Relaxed structures: Fm-3m Al(100) on I-42d CuAlTe2(001)

9 cells of Al(100) on 2 of CuAlTe2(001), with [01-1] along [110]; the film is strained by +0.9% and +0.9% in the plane and −0.8% along its normal. The learned potential PET-MAD placed the film on the substrate, for up to three pairs of terminations. DFT then relaxed up to 6 Å on each side of the interface, with the rest of the substrate held and the rest of the film rigid, and the same atoms of each slab alone.

The interface (Al68Cu14Te28), relaxed in r2SCAN+rVV10:
110
Lattice="6.0173 6.0173 0 -6.0173 6.0173 0 0 0 46.08" pbc="T T F"
Te -1.604 4.869 6.791
Te 4.414 4.869 6.791
Cu -2.387 3.642 8.789
Cu 3.63 3.642 8.789
Al -0.543 5.573 8.883
Al 5.474 5.573 8.883
Te -4.499 4.511 10.11
Te 1.518 4.511 10.11
Te -1.598 1.603 10.152
Te -1.598 7.62 10.152
Cu -3.025 6.016 11.609
Cu 2.993 6.016 11.609
Al 0.026 3.001 11.657
Al 0.026 9.018 11.657
Te -1.504 4.566 13.139
Te 4.513 4.566 13.139
Te -4.513 7.468 13.139
Te 1.504 7.468 13.139
Cu 0 0 14.634
Al -3.009 3.009 14.634
Al 3.009 3.009 14.634
Cu 0 6.017 14.634
Te -1.451 1.504 16.129
Te 1.451 4.513 16.129
Te -1.451 7.522 16.129
Te 1.451 10.53 16.129
Cu 0 3.009 17.624
Al -3.009 6.017 17.624
Al 3.009 6.017 17.624
Cu 0 9.026 17.624
Te 1.504 1.558 19.119
Te -1.504 4.459 19.119
Te 1.504 7.575 19.119
Te -1.504 10.477 19.119
Al 0 0 20.614
Cu -3.009 3.009 20.614
Cu 3.009 3.009 20.614
Al 0 6.017 20.614
Te -4.459 4.513 22.109
Te 1.558 4.513 22.109
Te -1.558 7.522 22.109
Te 4.459 7.522 22.109
Al 0.089 2.984 23.642
Cu 3.045 5.95 23.636
Cu -3.123 6.095 23.585
Al -0.071 9.123 23.603
Te -1.495 4.627 24.932
Te 1.309 7.369 24.957
Te 4.458 4.507 25.285
Te -4.485 7.449 25.282
Al 3.349 8.593 26.074
Cu -0.597 6.609 26.779
Al -2.345 8.351 26.834
Cu -0.016 11.996 26.957
Te -4.238 4.249 27.401
Te 1.129 4.827 27.62
Al 4.487 7.48 28.044
Al -1.095 7.083 29.161
Al 0.886 1.063 29.296
Al 2.87 3.101 29.307
Al -0.536 3.531 29.28
Al 4.902 5.08 29.299
Al 2.411 6.495 29.274
Al -2.944 5.033 29.543
Al 0.944 8.926 29.514
Al 4.901 7.088 31.209
Al 0.912 11.079 31.238
Al -3.047 7.076 31.265
Al -1.093 9.024 31.267
Al 3 8.986 31.269
Al 0.99 3.037 31.361
Al 2.936 4.983 31.361
Al -0.96 5.063 31.354
Al 0.911 6.948 31.358
Al 0.929 1.021 33.181
Al -1.042 3.016 33.234
Al -3.043 5.011 33.164
Al 4.955 5.048 33.183
Al -1.065 7.041 33.245
Al 2.96 7.018 33.235
Al 0.965 9.021 33.171
Al 2.97 3.008 33.252
Al 0.968 5.011 33.276
Al 0.96 3.013 35.207
Al -1.046 5.018 35.207
Al 2.965 5.018 35.207
Al -3.052 7.024 35.207
Al 0.96 7.024 35.207
Al 4.971 7.024 35.207
Al -1.046 9.03 35.207
Al 2.966 9.03 35.207
Al 0.96 11.036 35.207
Al 0.96 1.006 37.207
Al -1.046 3.012 37.207
Al 2.966 3.012 37.207
Al -3.051 5.017 37.207
Al 0.96 5.017 37.207
Al 4.972 5.017 37.207
Al -1.046 7.023 37.207
Al 2.966 7.023 37.207
Al 0.96 9.029 37.207
Al 0.961 3.01 39.223
Al -1.045 5.016 39.223
Al 2.967 5.016 39.223
Al -3.05 7.022 39.223
Al 0.961 7.022 39.223
Al 4.973 7.022 39.223
Al -1.045 9.028 39.223
Al 2.967 9.028 39.223
Al 0.961 11.033 39.223

The strained slab of Fm-3m Al(100) alone (Al54), relaxed in r2SCAN+rVV10:
54
Lattice="6.0173 6.0173 0 -6.0173 6.0173 0 0 0 23.04" pbc="T T F"
Al 0.964 1.004 6.632
Al -1.042 3.01 6.632
Al 2.97 3.01 6.632
Al -3.047 5.015 6.632
Al 0.964 5.015 6.632
Al 4.976 5.015 6.632
Al -1.042 7.021 6.632
Al 2.97 7.021 6.632
Al 0.964 9.027 6.632
Al 0.964 3.01 8.573
Al -1.042 5.015 8.573
Al 2.97 5.015 8.573
Al -3.047 7.021 8.573
Al 0.964 7.021 8.573
Al 4.976 7.021 8.573
Al -1.041 9.027 8.573
Al 2.97 9.027 8.573
Al 0.964 11.033 8.573
Al 0.964 1.004 10.483
Al -1.042 3.01 10.483
Al 2.97 3.01 10.483
Al -3.047 5.015 10.483
Al 0.964 5.015 10.483
Al 4.976 5.015 10.483
Al -1.042 7.021 10.483
Al 2.97 7.021 10.483
Al 0.964 9.027 10.483
Al 0.964 3.01 12.523
Al -1.042 5.016 12.523
Al 2.97 5.016 12.523
Al -3.048 7.021 12.523
Al 0.964 7.021 12.523
Al 4.975 7.021 12.523
Al -1.042 9.027 12.523
Al 2.97 9.027 12.523
Al 0.964 11.033 12.523
Al 0.964 1.003 14.523
Al -1.042 3.009 14.523
Al 2.97 3.009 14.523
Al -3.047 5.015 14.523
Al 0.964 5.014 14.523
Al 4.976 5.014 14.523
Al -1.042 7.02 14.523
Al 2.97 7.02 14.523
Al 0.964 9.026 14.523
Al 0.965 3.008 16.539
Al -1.041 5.013 16.539
Al 2.971 5.013 16.539
Al -3.046 7.019 16.539
Al 0.965 7.019 16.539
Al 4.977 7.019 16.539
Al -1.041 9.025 16.539
Al 2.971 9.025 16.539
Al 0.965 11.031 16.539
